Relaxed structures from a DFT study of the reaction Si-O + H2O → Si-OH + H-O of one molecule with one Si-O bond in amorphous Al2SiO5

They can include metastable forms, forms that only their symmetry keeps from distorting, and reference structures, such as a clean host or a free molecule. Many lattices were held, and may come from another functional. Learned potentials proposed many of the starting structures, and made any amorphous part.

A cell of the film after the reaction (28 Al, 2 H, 71 O and 14 Si atoms), relaxed in r2SCAN+rVV10:
115
Lattice="10.8917 -0.079 0.1171 -0.082 11.3773 -0.0126 0.1169 -0.006 10.499" pbc="T T T"
Al 3.182 8.365 0.119
Si 8.005 9.845 0.125
Al 9.404 3.273 0.212
H 10.505 11.109 0.154
O 0.561 11.364 0.349
O 6.278 6.348 0.45
O 1.952 6.454 0.445
Al 0.324 7.824 0.623
O 8.32 8.284 0.639
O 1.652 9.04 0.672
O 5.169 0.7 0.942
O 10.83 2.588 0.924
Al 3.843 2.035 1.023
O 7.223 10.643 1.325
O 2.134 2.109 1.441
O 4.043 7.525 1.421
O 8.646 4.139 1.487
O 10.35 9.155 1.593
O 7.298 1.989 1.718
Si 0.707 10.317 1.665
Si 6.514 0.606 1.878
Al 2.94 6.058 1.857
Si 0.965 3.052 2.042
O 4.486 5.138 1.976
Al 5.538 6.728 2.029
O 10.395 6.751 2.042
O 1.427 4.631 2.165
Al 9.004 7.948 2.297
Si 7.806 3.33 2.615
O 1.919 10.392 2.709
O 10.508 -0.053 2.827
O 4.307 2.416 2.76
O 7.097 7.46 2.754
O 6.555 4.225 3.118
Al 0.574 5.953 3.054
H 9.841 10.649 3.206
O 2.2 6.735 3.325
O 6.093 0.382 3.437
O 0.416 2.594 3.44
Al 4.853 3.986 3.496
O 8.701 2.723 3.776
Al 9.929 1.477 3.925
O 9.13 8.662 3.876
O 5.059 6.893 3.961
Al 4.362 1.382 4.241
Si 6.441 7.709 4.248
Al 2.309 10.027 4.329
O 6.05 9.297 4.49
O 8.688 0.252 4.572
O 3.558 4.835 4.678
O 10.774 5.731 4.711
Al 7.048 10.858 4.653
O 3.692 11.136 4.679
Al 3.314 6.752 4.847
O 2.62 2.105 5.002
O 5.185 2.784 5.064
O 3.305 8.698 5.094
O 0.876 10.184 5.31
O 7.498 7.321 5.41
Si 8.803 8.351 5.427
O 10.683 1.212 5.623
Al 4.693 9.949 5.582
Al 2.895 3.678 5.834
Si 1.303 1.725 5.953
Si 0.172 6.582 5.966
O 5.956 11.322 5.988
O 1.758 6.952 6.115
O 8.278 9.749 6.052
O 10.072 7.79 6.229
Al 9.344 11.234 6.163
Al 5.545 3.497 6.615
O 4.118 6.773 6.65
O 1.266 3.253 6.658
O 6.091 5.105 6.892
Si 1.02 10.512 6.905
O 1.871 0.598 6.968
Al 2.993 8.201 7.124
O 4.535 9.304 7.205
O 3.894 3.513 7.289
O 10.577 5.527 7.284
O 8.408 0.668 7.431
Al 6.663 0.627 7.462
O 10.399 10.755 7.562
O 6.466 2.397 7.705
O 8.502 4.026 7.676
Si 5.22 6.187 7.702
O 1.839 9.407 7.651
Si 9.4 5.239 8.335
Al 0.773 3.524 8.425
O 5.999 7.431 8.439
O 1.952 5.14 8.517
Al 5.589 9.266 8.612
Si 7.598 3.142 8.688
O 5.738 11.199 8.716
Al 9.618 0.668 8.762
O 0.157 1.763 8.841
O 8.544 6.414 8.928
O 2.954 7.576 8.938
Al 3.449 3.978 8.987
O 4.606 5.393 9.048
Si 1.742 6.518 9.311
O 2.093 3.005 9.435
O 10.278 4.313 9.433
O 7.192 9.196 9.429
O 0.305 7.229 9.458
O 8.581 2.139 9.561
O 6.927 4.028 9.795
Al 7.366 7.324 9.789
O 4.471 9.512 10.024
O 9.227 10.838 10.027
Al 4.521 11.261 9.984
O 3.218 0.849 10.133
Al 1.504 1.545 10.233
O 4.415 3.405 10.47
Al 5.562 4.79 10.527

A cell of the film after the gas was taken out (28 Al, 70 O and 14 Si atoms), relaxed in r2SCAN+rVV10:
112
Lattice="10.8917 -0.079 0.1171 -0.082 11.3773 -0.0126 0.1169 -0.006 10.499" pbc="T T T"
Si 8.015 9.812 0.132
Al 9.384 3.244 0.213
O 0.714 11.323 0.34
O 6.28 6.284 0.435
O 1.917 6.248 0.491
Al 0.333 7.687 0.629
O 1.766 8.856 0.592
O 8.341 8.253 0.654
O 10.812 2.492 0.814
O 5.346 0.787 0.881
Al 3.848 2.05 1.007
Si 0.927 10.126 1.327
O 4.124 7.538 1.372
O 7.286 10.611 1.38
O 2.144 2.117 1.46
O 8.693 4.152 1.511
O 10.46 9.106 1.549
Si 6.638 0.619 1.87
O 7.501 1.971 1.913
Al 3.007 6.207 1.852
O 4.392 5.144 2.036
O 10.38 6.692 2.045
Si 0.806 2.787 2.062
Al 5.596 6.602 2.053
Al 9.069 7.958 2.282
O 1.032 4.327 2.474
O 4.368 2.374 2.729
Si 7.808 3.458 2.667
O 1.75 10.34 2.675
O 7.107 7.406 2.757
O 6.475 4.316 2.996
Al 0.501 5.849 3.085
O 0.127 1.876 3.17
O 2.154 6.65 3.305
O 6.146 0.361 3.417
Al 4.785 3.978 3.477
O 9.139 8.641 3.859
O 8.606 3.142 4.027
O 5.046 6.894 3.959
Al 4.64 1.286 4.135
Si 6.439 7.702 4.232
Al 9.661 1.82 4.295
Al 2.262 10.09 4.278
O 6.051 9.296 4.451
O 8.69 0.373 4.582
O 3.696 11.168 4.595
O 3.557 4.826 4.707
O 10.701 5.825 4.75
Al 7.119 10.804 4.661
Al 3.297 6.737 4.834
O 2.422 2.188 4.964
O 5.226 2.76 5.006
O 3.271 8.729 5.033
O 0.864 10.283 5.307
O 7.488 7.352 5.421
Si 8.809 8.358 5.4
Al 4.671 9.948 5.514
O 10.58 1.39 5.812
Al 2.849 3.675 5.838
O 6.04 -0.03 5.934
O 8.269 9.801 5.948
Si 1.262 1.78 6.045
Si 0.158 6.651 5.996
O 1.758 6.986 6.109
Al 9.385 11.245 6.176
O 10.064 7.872 6.269
Al 5.549 3.484 6.563
O 4.118 6.777 6.614
O 1.253 3.309 6.742
O 6.1 5.099 6.806
Si 1.045 10.527 6.915
O 1.881 0.617 6.988
Al 3 8.191 7.097
O 4.554 9.297 7.148
O 3.91 3.462 7.252
O 10.594 5.599 7.316
Al 6.704 0.628 7.403
O 8.438 0.65 7.436
O 6.505 2.397 7.642
O 8.562 4.015 7.634
Si 5.242 6.175 7.635
O 1.872 9.406 7.635
O 10.416 10.716 7.556
Si 9.425 5.234 8.341
O 6.004 7.413 8.399
Al 0.777 3.465 8.498
O 1.996 5.085 8.525
Al 5.626 9.269 8.549
Si 7.661 3.107 8.626
O 5.801 11.182 8.649
Al 9.668 0.604 8.811
O 0.177 1.738 8.783
O 8.541 6.388 8.94
Al 3.463 3.925 8.959
O 4.645 5.348 8.965
O 2.994 7.51 8.955
Si 1.786 6.436 9.344
O 2.135 2.932 9.442
O 10.281 4.301 9.445
O 0.355 7.16 9.457
O 7.146 9.133 9.488
O 8.593 2.111 9.551
O 6.999 4.002 9.739
Al 7.367 7.301 9.799
O 4.518 9.562 9.966
O 9.148 10.788 9.971
Al 4.648 11.312 9.965
O 3.335 0.871 10.161
Al 1.516 1.462 10.242
Al 5.616 4.757 10.402
O 4.452 3.42 10.456
Al 3.452 8.343 10.517

A cell of the film with the gas or its products, at a minimum along the reaction's path (28 Al, 2 H, 71 O and 14 Si atoms), relaxed in r2SCAN+rVV10:
115
Lattice="10.8917 -0.079 0.1171 -0.082 11.3773 -0.0126 0.1169 -0.006 10.499" pbc="T T T"
Al 9.378 3.197 0.16
O 0.822 11.347 0.246
Si 8.076 9.732 0.265
O 2.066 5.93 0.386
O 6.275 6.322 0.48
Al 10.754 7.928 0.601
O 8.553 8.107 0.646
O 1.571 8.815 0.569
O 10.774 2.465 0.812
O 5.323 0.733 0.941
Al 3.83 2.063 1.01
O 3.998 7.597 1.329
Si 0.896 10.194 1.312
O 2.118 2.17 1.412
O 8.618 4.031 1.493
O 10.313 9.438 1.508
O 7.281 10.487 1.498
Al 2.987 6.182 1.792
Si 6.598 0.494 1.937
O 7.574 1.774 1.903
Si 0.775 2.795 2.047
O 4.45 5.208 2.017
Al 5.468 6.8 2.001
O 10.485 6.855 1.982
H 8.678 5.216 2.392
Al 8.821 7.596 2.446
O 0.91 4.334 2.487
O 1.782 10.345 2.642
Si 7.755 3.24 2.651
O 6.863 7.735 2.68
O 4.248 2.385 2.753
O 6.418 4.046 2.953
Al 0.541 5.946 2.994
O 8.486 5.889 3.138
O 0.172 1.831 3.162
O 2.179 6.641 3.271
O 6.054 0.379 3.475
Al 4.745 3.975 3.467
O 9.115 8.572 3.845
H 9.06 5.657 3.909
O 8.645 3.077 3.98
O 4.961 6.933 3.952
Al 4.376 1.349 4.21
Si 6.303 7.805 4.232
Al 9.684 1.743 4.263
Al 2.214 10.043 4.27
O 5.934 9.361 4.549
O 8.638 0.363 4.599
O 3.517 4.826 4.685
O 10.654 5.871 4.653
Al 7.016 10.862 4.714
O 3.609 11.144 4.651
Al 3.252 6.735 4.837
O 2.515 2.118 4.982
O 5.13 2.774 5.054
O 3.214 8.715 5.087
O 0.806 10.247 5.293
O 7.393 7.37 5.355
Si 8.741 8.354 5.38
Al 4.587 9.985 5.62
O 10.598 1.335 5.779
Al 2.868 3.666 5.842
O 5.968 -0.01 6.025
Si 1.278 1.728 6.02
Si 0.096 6.631 5.954
O 8.218 9.791 5.951
O 1.693 6.95 6.069
Al 9.339 11.229 6.18
O 9.969 7.821 6.274
Al 5.509 3.476 6.608
O 4.069 6.762 6.639
O 1.249 3.27 6.665
O 6.065 5.093 6.836
Si 0.99 10.491 6.902
O 1.86 0.568 6.983
Al 2.943 8.16 7.134
O 10.505 5.517 7.218
O 4.491 9.29 7.235
O 3.874 3.502 7.292
O 8.412 0.659 7.434
Al 6.678 0.617 7.474
O 8.469 3.983 7.648
O 1.783 9.359 7.635
O 10.372 10.701 7.56
O 6.425 2.378 7.716
Si 5.206 6.175 7.659
Si 9.368 5.2 8.299
Al 0.749 3.495 8.422
O 1.906 5.109 8.427
O 6.002 7.42 8.395
Al 5.594 9.245 8.641
Si 7.575 3.111 8.681
O 5.844 11.124 8.734
Al 9.631 0.587 8.818
O 0.118 1.767 8.751
O 8.511 6.376 8.893
Al 3.413 3.995 8.993
O 4.617 5.389 9.014
O 2.883 7.501 8.963
O 2.084 2.976 9.401
O 10.234 4.29 9.41
Si 1.714 6.381 9.398
O 0.28 7.099 9.511
O 8.523 2.098 9.567
O 7.071 9.049 9.721
O 6.939 4.03 9.791
Al 7.342 7.252 9.784
O 4.403 9.576 9.982
O 9.056 10.752 9.95
Al 4.633 11.311 9.996
O 3.374 0.953 10.114
Al 1.528 1.511 10.2
O 4.406 3.447 10.485
Al 5.558 4.786 10.504
Al 3.276 8.387 10.491

A cell of the film with the gas or its products, at a minimum along the reaction's path (28 Al, 2 H, 71 O and 14 Si atoms), relaxed in r2SCAN+rVV10:
115
Lattice="10.8917 -0.079 0.1171 -0.082 11.3773 -0.0126 0.1169 -0.006 10.499" pbc="T T T"
Al 3.216 8.229 0.114
Al 9.22 3.273 0.203
O 6.152 6.266 0.408
O 1.936 6.583 0.44
O 0.552 0.126 0.576
O 8.282 8.187 0.601
O 1.739 9.069 0.581
Al 0.453 7.703 0.71
O 5.278 0.733 0.831
O 10.821 2.908 0.765
Al 3.756 1.991 0.99
O 7.199 10.509 1.322
O 2.06 2.217 1.445
Si 0.824 10.206 1.375
O 4.061 7.51 1.488
O 10.4 9.128 1.515
O 8.579 4.1 1.624
Si 6.565 0.51 1.8
Al 2.847 6.061 1.845
O 7.449 1.859 1.88
O 4.345 5.072 1.919
Si 0.829 3.08 2.005
Al 5.512 6.607 2.028
O 10.51 6.812 2.242
Al 9.093 8.01 2.199
O 1.355 4.607 2.377
O 4.298 2.25 2.72
Si 7.635 3.309 2.688
O 7.117 7.283 2.691
O 1.578 10.372 2.778
H 9.375 5.037 2.947
O 6.34 4.183 3.01
O 10.859 2.297 3.257
O 2.223 6.8 3.336
O 6.129 0.243 3.368
Al 0.608 5.911 3.373
Al 4.663 3.869 3.477
O 8.852 8.862 3.703
O 9.78 5.167 3.85
O 5.129 6.857 3.964
Al 4.688 1.176 4.111
O 8.382 2.99 4.096
Al 9.592 1.757 4.246
Si 6.553 7.625 4.181
Al 2.173 10.07 4.338
H 9.412 4.41 4.37
O 8.708 0.253 4.544
O 6.078 9.191 4.47
O 3.604 4.852 4.61
Al 7.149 10.686 4.585
O 3.662 11.108 4.607
Al 3.481 6.742 4.709
O 2.074 2.567 4.923
O 5.14 2.635 5.015
O 3.131 8.656 5.112
O 1.114 5.592 5.217
Si 8.913 8.321 5.222
O 7.644 7.255 5.329
O 0.821 10.322 5.411
O 10.344 7.603 5.511
Al 4.678 9.888 5.493
Al 2.385 4.119 5.747
O 10.471 1.403 5.768
O 5.987 11.245 5.862
O 8.473 9.649 6.035
Si 1.087 2.004 6.066
Si 0.257 6.552 6.244
Al 9.374 11.217 6.205
Al 5.228 3.463 6.546
O 3.854 6.729 6.596
O 5.874 5.063 6.795
O 1.805 0.857 6.946
O 0.894 3.435 6.863
Si 1.069 10.732 6.977
O 3.565 3.69 7.127
O 10.075 5.567 7.078
O 4.57 9.234 7.1
Al 2.95 8.322 7.187
O 1.333 7.207 7.251
Al 6.575 0.585 7.389
O 8.324 0.613 7.418
O 8.217 3.904 7.627
Si 5.024 6.135 7.641
O 10.423 10.826 7.623
O 6.196 2.333 7.703
O 2.052 9.748 7.703
Si 9.086 5.136 8.251
O 5.829 7.361 8.374
Al 0.604 3.474 8.64
Al 5.52 9.206 8.574
O 5.648 11.123 8.628
Si 7.362 3.035 8.697
O 1.744 5.092 8.729
Al 9.52 0.612 8.836
Al 3.263 3.959 8.924
O 8.316 6.346 8.861
O 2.955 7.608 8.934
O 4.459 5.338 8.997
Si 1.559 6.686 8.991
O 10.873 1.681 9.071
O 2.068 2.791 9.3
O 10.004 4.312 9.361
O 7.073 9.069 9.429
O 8.385 2.08 9.59
O 0.172 7.287 9.55
Al 7.212 7.254 9.775
O 6.796 3.952 9.85
O 9.052 10.741 9.938
O 4.454 9.453 10.017
Al 4.505 11.203 9.975
O 3.182 0.739 10.276
Al 1.423 1.466 10.274
O 4.276 3.353 10.406
Al 5.385 4.74 10.495
Si 8.064 9.721 10.573

A cell of the film with the gas or its products, at a minimum along the reaction's path (28 Al, 2 H, 71 O and 14 Si atoms), relaxed in r2SCAN+rVV10:
115
Lattice="10.8917 -0.079 0.1171 -0.082 11.3773 -0.0126 0.1169 -0.006 10.499" pbc="T T T"
Al 3.132 8.423 0.032
Al 5.327 4.833 0.053
O 0.89 11.341 0.166
O 2.02 5.952 0.439
Si 8.224 9.716 0.365
O 6.2 6.341 0.514
Al 10.659 7.89 0.627
O 1.513 8.784 0.607
O 0.079 2.494 0.659
O 8.553 8.006 0.711
O 5.579 0.857 0.91
Al 3.975 2.094 1.098
O 8.828 3.928 1.215
H 9.319 4.767 1.261
Si 0.85 10.198 1.254
O 3.946 7.619 1.388
O 10.222 9.505 1.357
O 2.235 2.215 1.53
O 7.512 10.615 1.562
Al 2.925 6.207 1.849
Si 6.848 0.664 1.937
O 7.751 1.983 2.044
O 4.378 5.209 2.036
Al 5.407 6.778 2.046
O 10.448 6.766 1.98
Si 0.823 2.784 2.095
O 0.878 4.321 2.532
Al 8.71 7.259 2.479
O 1.675 10.356 2.625
Si 7.929 3.632 2.672
O 6.848 7.611 2.739
O 4.382 2.36 2.803
O 6.415 4.139 2.833
O 0.122 1.783 3.107
O 8.471 5.529 3.051
Al 0.489 5.922 3.064
O 2.124 6.642 3.335
O 6.17 0.389 3.425
Al 4.788 3.98 3.495
O 9.136 8.339 3.784
H 8.928 5.412 3.909
O 8.753 3.261 4.013
O 4.908 6.943 3.996
Al 4.705 1.274 4.189
Al 9.631 1.808 4.206
Al 2.21 10.128 4.241
Si 6.272 7.779 4.279
O 8.617 0.413 4.534
O 5.919 9.352 4.535
O 3.651 11.191 4.599
O 3.535 4.832 4.706
O 10.643 5.853 4.729
Al 7.049 10.827 4.677
O 2.376 2.195 4.944
Al 3.216 6.748 4.883
O 5.229 2.793 5.05
O 3.176 8.767 5.096
Si 8.757 8.301 5.329
O 0.82 10.356 5.286
O 7.368 7.369 5.4
Al 4.565 9.985 5.61
O 10.521 1.405 5.747
Al 2.8 3.684 5.819
O 8.262 9.792 5.79
O 5.942 0.031 5.945
Si 1.19 1.811 5.995
Si 0.069 6.632 6.016
O 1.67 6.964 6.145
Al 9.338 11.265 6.085
O 9.965 7.849 6.292
Al 5.481 3.522 6.616
O 1.17 3.348 6.665
O 4.05 6.805 6.671
O 6.043 5.133 6.874
Si 0.982 10.577 6.899
O 1.753 0.695 7.032
Al 2.921 8.207 7.17
O 4.505 9.314 7.25
O 8.335 0.621 7.332
O 3.832 3.528 7.254
O 10.435 5.54 7.279
Al 6.614 0.646 7.431
O 10.336 10.751 7.504
O 1.79 9.454 7.633
O 6.339 2.393 7.736
Si 5.175 6.205 7.702
O 8.408 3.958 7.795
Al 0.719 3.508 8.409
Si 9.328 5.188 8.388
O 1.882 5.06 8.537
O 5.98 7.443 8.455
Al 9.505 0.527 8.711
Al 5.609 9.255 8.689
O 5.856 11.117 8.714
Si 7.442 3.103 8.782
O 10.598 1.906 8.869
Al 3.366 3.947 8.975
O 4.548 5.398 9.023
O 8.463 6.358 8.983
O 2.837 7.528 8.995
O 2.083 2.758 9.224
Si 1.685 6.387 9.448
O 10.261 4.316 9.46
O 0.245 7.095 9.526
O 8.27 1.964 9.618
O 6.798 4.023 9.87
Al 7.315 7.274 9.865
O 7.076 9.07 9.867
O 9.079 10.685 9.863
O 4.412 9.596 10.037
Al 4.79 11.316 10.099
O 3.512 0.924 10.315
Al 9.701 2.812 10.344
Al 1.758 1.508 10.403
O 4.295 3.48 10.506

A cell of the film after the reaction (28 Al, 2 H, 71 O and 14 Si atoms), relaxed in r2SCAN+rVV10:
115
Lattice="10.8917 -0.079 0.1171 -0.082 11.3773 -0.0126 0.1169 -0.006 10.499" pbc="T T T"
Al 3.143 8.419 0.029
O 0.901 11.334 0.165
O 2.025 5.946 0.439
Si 8.187 9.719 0.35
O 6.205 6.34 0.512
Al 10.673 7.906 0.639
O 1.535 8.783 0.613
O 0.071 2.484 0.662
O 8.552 8.034 0.712
O 5.57 0.866 0.909
Al 3.97 2.097 1.095
O 8.825 3.931 1.214
H 9.318 4.77 1.256
Si 0.878 10.199 1.265
O 3.957 7.615 1.385
O 10.262 9.501 1.406
O 2.232 2.217 1.525
O 7.489 10.62 1.55
Al 2.929 6.21 1.847
Si 6.838 0.673 1.938
O 7.745 1.988 2.045
O 4.381 5.207 2.035
Al 5.413 6.772 2.047
O 10.444 6.762 1.975
Si 0.818 2.777 2.095
O 0.863 4.313 2.535
Al 8.714 7.266 2.477
O 1.728 10.375 2.619
Si 7.932 3.64 2.675
O 6.851 7.61 2.739
O 4.377 2.364 2.802
O 6.417 4.142 2.846
O 8.473 5.53 3.05
O 0.127 1.768 3.106
Al 0.484 5.918 3.061
O 2.123 6.637 3.331
O 6.164 0.393 3.426
Al 4.787 3.982 3.497
O 9.135 8.335 3.79
H 8.924 5.417 3.912
O 8.764 3.26 4.008
O 4.91 6.941 3.994
Al 4.695 1.278 4.188
Al 9.633 1.802 4.2
Al 2.219 10.13 4.244
Si 6.272 7.778 4.278
O 8.613 0.413 4.535
O 5.92 9.352 4.531
O 3.654 11.195 4.612
O 3.533 4.832 4.705
O 10.642 5.858 4.728
Al 7.046 10.827 4.677
O 2.376 2.195 4.944
Al 3.215 6.748 4.879
O 5.224 2.792 5.052
O 3.179 8.765 5.093
Si 8.755 8.3 5.334
O 0.824 10.353 5.281
O 7.364 7.37 5.404
Al 4.568 9.984 5.611
O 10.521 1.401 5.745
Al 2.798 3.685 5.819
O 8.261 9.792 5.793
O 5.947 0.024 5.95
Si 1.189 1.81 5.993
Si 0.067 6.633 6.017
O 1.669 6.965 6.143
Al 9.335 11.266 6.087
O 9.961 7.848 6.299
Al 5.478 3.52 6.617
O 1.167 3.346 6.663
O 4.048 6.803 6.668
O 6.041 5.131 6.87
Si 0.981 10.575 6.895
O 1.751 0.693 7.03
Al 2.918 8.204 7.168
O 4.5 9.312 7.248
O 8.336 0.618 7.338
O 3.828 3.529 7.255
O 10.434 5.538 7.28
Al 6.616 0.645 7.433
O 10.336 10.747 7.502
O 1.789 9.451 7.63
O 6.338 2.392 7.736
Si 5.173 6.202 7.697
O 8.405 3.959 7.8
Al 0.715 3.508 8.408
Si 9.328 5.188 8.39
O 5.978 7.441 8.449
O 1.878 5.063 8.536
Al 9.508 0.52 8.716
Al 5.601 9.256 8.681
O 5.854 11.118 8.714
Si 7.441 3.1 8.784
O 10.595 1.904 8.869
Al 3.36 3.95 8.975
O 4.548 5.398 9.02
O 8.467 6.361 8.986
O 2.841 7.525 8.994
O 2.077 2.762 9.226
O 10.26 4.315 9.462
Si 1.684 6.389 9.451
O 0.249 7.105 9.536
O 8.268 1.96 9.621
O 6.794 4.019 9.872
Al 7.311 7.272 9.857
O 7.062 9.068 9.853
O 9.086 10.674 9.871
O 4.413 9.599 10.034
Al 4.786 11.319 10.097
O 3.511 0.931 10.306
Al 9.697 2.812 10.346
Al 1.756 1.505 10.4
O 4.289 3.485 10.505
Al 5.441 4.828 10.547

A cell of the film after the reaction (28 Al, 2 H, 71 O and 14 Si atoms), relaxed in r2SCAN+rVV10:
115
Lattice="10.8393 -0.0528 -0.0692 -0.0423 11.0346 0.3796 -0.0398 0.3741 11.6081" pbc="T T T"
O 2.988 8.925 0.321
Al 4.583 9.576 0.305
O 4.275 0.241 0.499
Si 4.506 4.161 0.573
O 5.684 5.233 0.724
O 6.993 7.497 0.692
O 0.285 8.801 0.69
O 7.405 0.523 0.796
Al 9.78 9.832 0.775
O 10.211 0.441 0.875
Si 1.746 9.034 1.346
Si 0.523 3.942 1.47
O 10.136 2.934 1.844
O 0.388 5.462 1.831
O 5.44 9.388 1.871
O 7.057 2.895 2.014
O 1.825 3.169 1.983
Al 6.991 8.596 1.981
O 8.672 9.209 2.026
Si 7.242 1.336 2.124
Si 10.171 1.357 2.15
O 4.465 3.737 2.199
O 1.643 10.405 2.187
O 2.044 7.855 2.517
Al 4.491 10.79 2.679
Al 3.179 2.796 2.93
O 6.065 0.593 3.007
O 3.38 1.091 3.018
O 8.694 1.15 2.975
Al 6.087 3.859 3.037
Al 0.788 6.66 2.991
O 0.211 0.915 3.517
O 6.706 5.339 3.535
O 7.318 7.879 3.636
O 10.357 7.421 3.686
Al 9.058 8.492 3.65
O 3.53 9.665 3.803
Al 1.875 11.09 3.751
O 4.821 7.135 4.017
Al 3.212 7.785 3.997
O 2.182 6.068 4.075
Si 6.326 6.689 4.279
O 5.674 2.828 4.432
Al 9.343 0.547 4.567
O 3.145 3.499 4.62
O 0.584 4.075 4.623
Al 6.013 0.903 4.801
O 9.089 9.832 4.766
Si 2.011 4.722 4.954
H 10.804 4.109 5.368
O 7.731 1.095 5.496
O 5.409 10.239 5.502
O 2.051 10.871 5.519
Al 3.615 9.918 5.649
Si 4.532 3.098 5.686
O 2.906 8.217 5.775
O 4.61 1.424 5.858
O 6.789 6.498 5.866
O 10.257 0.183 6.055
O 4.925 4.642 6.112
O 2.231 5.087 6.523
Al 9.121 9.672 6.603
O 10.433 4.407 6.773
O 9.345 7.889 6.77
O 7.423 9.384 6.821
Al 1.039 10.908 6.968
Al 6.46 5.008 7.093
Al 7.555 7.616 7.066
Al 7.584 1.697 7.24
O 7.1 3.366 7.203
H 9.584 4.153 7.151
Al 5.756 9.807 7.217
O 3.76 2.946 7.285
Al 3.717 1.052 7.433
Al 2.163 7.952 7.381
O 3.929 10.271 7.465
O 1.929 1.05 7.632
Al 3.636 4.673 7.649
O 1.008 9.274 7.631
O 6.317 0.319 7.749
Al 0.876 5.126 7.828
O 0.815 6.865 7.911
O 5.815 8.083 7.89
O 7.688 6.086 8.087
Al 10.433 8.095 8.192
O 8.858 1.208 8.332
O 5.074 5.549 8.328
O 9.527 9.734 8.435
O 3.342 7.477 8.538
Si 4.858 7.136 8.814
O 2.297 4.737 8.91
O 0.3 3.046 9.105
O 4.272 1.062 9.209
Al 1.296 1.617 9.191
Si 5.793 0.396 9.307
O 9.674 4.912 9.372
Si 9.58 11.002 9.413
Si 8.609 6.135 9.46
O 9.483 7.448 9.528
O 0.281 0.308 9.591
O 6.643 1.56 9.947
Si 10.154 3.595 10.154
O 5.325 7.229 10.347
O 2.383 2.347 10.427
Al 2.138 4.133 10.539
O 5.556 10.063 10.487
O 7.625 5.888 10.7
O 9.037 2.751 10.835
Al 8.057 1.347 10.899
Al 4.011 1.817 10.863
O 8.804 10.759 10.878
O 4.829 3.256 11.298
O 0.479 4.189 11.36
Si 6.417 6.686 11.419
O 3.062 5.084 11.644

A cell of the film with the gas or its products, at a minimum along the reaction's path (28 Al, 2 H, 71 O and 14 Si atoms), relaxed in r2SCAN+rVV10:
115
Lattice="10.8393 -0.0528 -0.0692 -0.0423 11.0346 0.3796 -0.0398 0.3741 11.6081" pbc="T T T"
O 4.104 0.225 0.465
Si 4.494 4.224 0.622
O 5.747 5.214 0.688
O 7.093 7.456 0.667
O 7.447 0.572 0.804
O 0.311 8.743 0.847
O 10.267 0.449 0.948
O 3.028 8.748 0.899
Al 9.831 9.83 0.851
Si 0.494 4.016 1.405
O 0.253 5.539 1.698
Si 1.67 8.879 1.72
O 5.454 9.462 1.719
O 10.124 2.982 1.795
Al 6.96 8.633 1.884
O 7.005 2.903 2.029
O 1.797 3.271 1.957
O 8.632 9.262 2.031
Si 7.239 1.351 2.143
Si 10.162 1.421 2.182
O 4.409 3.87 2.26
O 1.426 10.195 2.609
Al 4.508 10.805 2.599
O 1.927 7.655 2.892
O 6.065 0.582 3.014
O 3.296 1.18 2.994
O 8.695 1.193 3
Al 3.108 2.923 3.002
Al 6.055 3.875 3.062
Al 0.543 6.491 3.131
Al 1.863 0.213 3.503
O 0.199 1.093 3.603
O 6.77 5.312 3.568
O 7.198 7.933 3.586
O 10.111 7.346 3.692
Al 8.937 8.536 3.655
O 3.727 9.714 3.811
O 4.771 6.974 3.936
Al 3.365 7.96 3.969
O 1.358 5.367 4.166
Si 6.316 6.675 4.248
O 5.555 2.788 4.378
Al 9.362 0.568 4.61
Al 6.044 0.923 4.828
O 3.031 3.479 4.774
O 9.029 9.863 4.785
Si 1.898 4.646 5.442
O 7.778 1.138 5.515
O 5.48 10.268 5.606
O 2.146 10.877 5.584
Si 4.491 3.088 5.705
O 3.019 8.23 5.716
Al 3.697 9.924 5.711
O 6.776 6.554 5.844
O 4.709 1.454 5.987
O 5.087 4.53 6.157
O 0.817 3.998 6.436
O 2.763 5.661 6.422
O 10.322 11.122 6.417
Al 9.195 9.658 6.629
O 9.363 7.877 6.738
Al 7.563 7.645 7.047
O 7.51 9.433 6.975
Al 1.118 10.711 7.024
Al 6.562 4.981 7.1
Al 2.214 7.474 7.158
Al 7.675 1.713 7.281
O 3.62 3.009 7.26
O 7.247 3.382 7.281
Al 5.834 9.866 7.321
Al 3.74 1.108 7.487
O 1.143 8.989 7.519
O 3.999 10.301 7.58
O 1.963 0.917 7.686
Al 3.723 4.746 7.658
O 6.399 0.384 7.8
O 0.72 6.561 7.793
O 5.828 8.107 7.89
Al 0.735 4.794 8.001
O 7.743 6.118 8.042
Al 10.531 7.958 8.103
O 8.962 1.13 8.316
O 5.171 5.556 8.348
O 3.352 7.426 8.507
O 9.77 9.694 8.454
Si 4.886 7.137 8.803
O 2.346 4.735 8.889
O 0.326 3.115 8.956
O 4.378 1.22 9.218
Al 1.318 1.641 9.152
O 9.738 4.879 9.2
H 3.403 9.794 9.219
Si 5.89 0.521 9.356
Si 8.667 6.132 9.398
Si 9.674 10.953 9.448
O 9.593 7.401 9.5
O 0.325 0.378 9.703
O 6.783 1.681 9.942
Si 10.201 3.603 10.096
O 3.151 9.846 10.179
O 5.366 7.259 10.341
O 2.352 2.405 10.395
H 2.412 9.244 10.352
Al 2.232 4.203 10.542
O 7.682 5.863 10.633
O 5.667 10.204 10.552
O 9.151 2.724 10.804
Al 8.146 1.332 10.92
Al 3.949 1.843 10.879
O 8.88 10.729 10.913
O 0.512 4.23 11.276
O 4.735 3.265 11.393
Si 6.48 6.672 11.384
O 3.09 5.205 11.643
Al 4.367 9.942 11.779
